Relaxed surfaces of Co4Be2Ge3 (R-3m)

Miller indices refer to the conventional cell with roughly a = 3.8 Å, c = 23.9 Å. A slab's termination, or an adsorbate's site, needn't be the most stable one. Unless it was free, the lattice is the bulk crystal's, which may come from another functional.

A (0001) slab (4 Be, 8 Co and 6 Ge atoms), relaxed in r2SCAN:
18
Lattice="3.8248 0 0 -1.9124 3.3124 0 0 0 28.2757" pbc="T T F"
Ge 0 0 7.029
Co 0 2.208 7.855
Be 1.912 1.104 8.537
Co 0 0 9.407
Ge 0 2.208 10.169
Co 1.912 1.104 10.987
Be 0 0 11.814
Co 0 2.208 12.5
Ge 1.912 1.104 13.362
Ge 0 2.208 14.914
Co 1.912 1.104 15.776
Be 0 0 16.461
Co 0 2.208 17.289
Ge 1.912 1.104 18.107
Co 0 0 18.869
Be 0 2.208 19.739
Co 1.912 1.104 20.421
Ge 0 0 21.247
